Relaxed surfaces of SrPbSiO5 (C2/c)

Miller indices refer to the conventional cell with roughly a = 7.0 Å, b = 9.3 Å, c = 7.4 Å, beta = 114.0°. A slab's termination, or an adsorbate's site, needn't be the most stable one. Unless it was free, the lattice is the bulk crystal's, which may come from another functional.

A (100) slab with H added as an adsorbate (1 H, 30 O, 6 Pb, 6 Si and 6 Sr atoms, net moment 1 μB), relaxed in r2SCAN with the first 16 atoms held:
49
Lattice="7.3244 0 0 0 9.4059 0 0 0 23.9206" pbc="T T F"
O 4.438 0.918 6.705
O 0.779 8.497 6.688
O 6.697 2.56 6.825
O 3.023 6.843 6.824
O 1.943 3.837 7.041
O 5.604 5.571 7.029
Sr 1.895 1.274 7.281
Sr 5.565 8.136 7.277
Si 5.401 1.835 7.596
Pb 7.309 4.458 7.563
Pb 3.649 4.952 7.568
Si 1.73 7.575 7.589
O 4.499 3.049 8.29
O 0.813 6.371 8.279
O 6.179 0.816 8.65
O 2.495 8.592 8.652
O 7.115 3.892 9.624
O 3.436 5.5 9.643
O 1.657 1.939 9.846
O 5.308 7.424 9.928
Pb 6.011 0.054 10.642
Si 0.559 2.852 10.656
Sr 3.975 3.274 10.719
Si 4.195 6.511 10.71
Pb 2.329 9.342 10.689
O 4.168 0.869 10.776
Sr 0.382 6.085 10.769
O 0.458 8.482 10.754
O 6.776 1.968 11.474
O 3.072 7.39 11.512
O 1.358 3.872 11.674
O 4.971 5.463 11.732
O 2.075 0.76 12.69
O 5.862 8.655 12.877
O 3.878 2.939 13.095
O 0.306 6.496 13.168
H 5.063 9.109 13.353
Si 3.08 1.642 13.71
Pb 1.236 4.31 13.91
Pb 4.833 4.865 13.865
Si 6.673 7.543 13.96
Sr 6.959 1.315 14.059
Sr 2.602 7.915 14.107
O 4.137 0.549 14.273
O 6.467 3.741 14.405
O 2.947 5.509 14.435
O 5.383 6.812 14.626
O 1.912 2.258 14.702
O 0.272 8.503 14.841

A (100) slab with H added as an adsorbate (1 H, 30 O, 6 Pb, 6 Si and 6 Sr atoms, net moment 1 μB), relaxed in r2SCAN with the first 16 atoms held:
49
Lattice="7.3244 0 0 0 9.4059 0 0 0 23.9206" pbc="T T F"
O 4.438 0.918 6.705
O 0.779 8.497 6.688
O 6.697 2.56 6.825
O 3.023 6.843 6.824
O 1.943 3.837 7.041
O 5.604 5.571 7.029
Sr 1.895 1.274 7.281
Sr 5.565 8.136 7.277
Si 5.401 1.835 7.596
Pb 7.309 4.458 7.563
Pb 3.649 4.952 7.568
Si 1.73 7.575 7.589
O 4.499 3.049 8.29
O 0.813 6.371 8.279
O 6.179 0.816 8.65
O 2.495 8.592 8.652
O 7.066 3.9 9.622
O 3.409 5.506 9.642
O 1.64 1.986 9.895
O 5.305 7.406 9.911
O 0.506 8.513 10.63
Pb 6.007 0.034 10.686
O 4.155 0.898 10.721
Si 0.505 2.878 10.672
Sr 3.913 3.279 10.725
Sr 0.282 6.133 10.688
Si 4.17 6.525 10.696
Pb 2.343 9.369 10.685
O 6.732 1.996 11.499
O 3.08 7.419 11.521
O 1.286 3.94 11.672
O 4.929 5.455 11.722
O 5.915 8.642 12.714
O 2.16 0.801 12.76
O 0.276 6.483 13.09
O 3.72 3.038 13.186
Si 3.059 1.683 13.801
Pb 1.073 4.54 13.81
Pb 4.758 4.96 13.845
Si 6.654 7.633 13.8
Sr 6.518 1.267 14.059
Sr 2.777 8.046 14.09
O 6.372 3.784 14.38
O 2.88 5.57 14.51
O 5.374 6.885 14.539
O 4.071 0.783 14.631
O 0.275 8.538 14.728
O 1.785 2.189 14.847
H 2.078 2.248 15.761

A (100) slab with H added as an adsorbate (1 H, 30 O, 6 Pb, 6 Si and 6 Sr atoms, net moment 1 μB), relaxed in r2SCAN with the first 16 atoms held:
49
Lattice="7.3244 0 0 0 9.4059 0 0 0 23.9206" pbc="T T F"
O 4.438 0.918 6.705
O 0.779 8.497 6.688
O 6.697 2.56 6.825
O 3.023 6.843 6.824
O 1.943 3.837 7.041
O 5.604 5.571 7.029
Sr 1.895 1.274 7.281
Sr 5.565 8.136 7.277
Si 5.401 1.835 7.596
Pb 7.309 4.458 7.563
Pb 3.649 4.952 7.568
Si 1.73 7.575 7.589
O 4.499 3.049 8.29
O 0.813 6.371 8.279
O 6.179 0.816 8.65
O 2.495 8.592 8.652
O 7.043 3.891 9.644
O 3.448 5.476 9.646
O 5.283 7.447 9.843
O 1.642 2 9.902
O 0.527 8.518 10.639
Pb 2.362 0.001 10.687
Pb 6.019 0.001 10.688
Si 0.526 2.882 10.689
Sr 4.393 3.311 10.687
Sr 0.233 6.148 10.73
Si 4.178 6.55 10.666
O 4.196 0.907 10.768
O 6.729 2.012 11.511
O 3.092 7.437 11.503
O 1.189 3.984 11.722
O 5.023 5.562 11.682
O 2.172 0.811 12.743
O 6.002 8.539 12.726
O 3.696 3.161 12.997
O 0.133 6.21 13.196
Si 3.039 1.841 13.727
Pb 1.309 4.439 13.8
Si 6.729 7.553 13.85
Pb 4.794 5.039 13.874
Sr 6.78 1.198 14.024
Sr 3.006 8.169 14.095
O 4.122 0.983 14.529
O 2.774 5.687 14.486
O 1.767 2.511 14.6
O 6.686 3.76 14.743
O 5.406 7.005 14.69
O 0.46 8.445 14.657
H 6.752 3.927 15.694

A (100) slab with H added as an adsorbate (1 H, 30 O, 6 Pb, 6 Si and 6 Sr atoms, net moment 1 μB), relaxed in r2SCAN with the first 16 atoms held:
49
Lattice="7.3244 0 0 0 9.4059 0 0 0 23.9206" pbc="T T F"
O 4.438 0.918 6.705
O 0.779 8.497 6.688
O 6.697 2.56 6.825
O 3.023 6.843 6.824
O 1.943 3.837 7.041
O 5.604 5.571 7.029
Sr 1.895 1.274 7.281
Sr 5.565 8.136 7.277
Si 5.401 1.835 7.596
Pb 7.309 4.458 7.563
Pb 3.649 4.952 7.568
Si 1.73 7.575 7.589
O 4.499 3.049 8.29
O 0.813 6.371 8.279
O 6.179 0.816 8.65
O 2.495 8.592 8.652
O 7.081 3.94 9.633
O 3.411 5.473 9.644
O 1.605 1.985 9.913
O 5.309 7.383 9.952
O 0.459 8.507 10.612
Pb 5.989 0.047 10.663
O 4.133 0.874 10.666
Si 0.481 2.895 10.688
Sr 3.919 3.248 10.733
Si 4.164 6.491 10.7
Pb 2.306 9.364 10.678
Sr 0.396 6.134 10.75
O 6.661 2.036 11.484
O 3.037 7.375 11.486
O 1.268 3.923 11.717
O 4.892 5.438 11.765
O 2.124 0.636 12.731
O 5.858 8.774 12.767
O 3.784 2.85 13.182
O 0.283 6.684 13.195
Si 2.802 1.675 13.84
Si 6.455 7.647 13.77
Pb 0.986 4.394 13.906
Pb 4.585 4.882 13.869
Sr 2.864 7.985 13.977
Sr 6.122 1.474 14.051
O 6.244 3.89 14.521
O 2.742 5.535 14.515
O 5.196 6.901 14.475
O 1.482 2.352 14.552
O 3.753 0.758 14.761
O 7.179 8.613 14.978
H 6.983 8.299 15.865

A (100) slab (30 O, 6 Pb, 6 Si and 6 Sr atoms), relaxed in r2SCAN with the first 16 atoms held:
48
Lattice="7.3244 0 0 0 9.4059 0 0 0 23.9206" pbc="T T F"
O 4.438 0.918 6.705
O 0.779 8.497 6.688
O 6.697 2.56 6.825
O 3.023 6.843 6.824
O 1.943 3.837 7.041
O 5.604 5.571 7.029
Sr 1.895 1.274 7.281
Sr 5.565 8.136 7.277
Si 5.401 1.835 7.596
Pb 7.309 4.458 7.563
Pb 3.649 4.952 7.568
Si 1.73 7.575 7.589
O 4.499 3.049 8.29
O 0.813 6.371 8.279
O 6.179 0.816 8.65
O 2.495 8.592 8.652
O 7.064 3.918 9.635
O 3.393 5.496 9.637
O 1.626 2.005 9.909
O 5.29 7.403 9.907
O 4.151 0.894 10.647
Pb 5.992 0.03 10.691
Si 0.483 2.882 10.685
Sr 3.968 3.266 10.702
Sr 0.317 6.145 10.697
Si 4.146 6.529 10.683
O 0.489 8.517 10.686
Pb 2.33 9.382 10.69
O 6.697 2.008 11.502
O 3.038 7.406 11.501
O 1.252 3.947 11.709
O 4.908 5.461 11.71
O 2.175 0.801 12.721
O 5.823 8.615 12.724
O 3.841 3.012 13.149
O 0.16 6.393 13.144
Si 2.902 1.809 13.816
Pb 1.007 4.455 13.794
Pb 4.671 4.958 13.797
Si 6.558 7.605 13.813
Sr 6.365 1.297 14.122
Sr 2.709 8.116 14.113
O 6.374 3.86 14.348
O 2.712 5.554 14.337
O 1.593 2.55 14.542
O 5.245 6.869 14.541
O 3.832 0.885 14.735
O 0.175 8.525 14.723
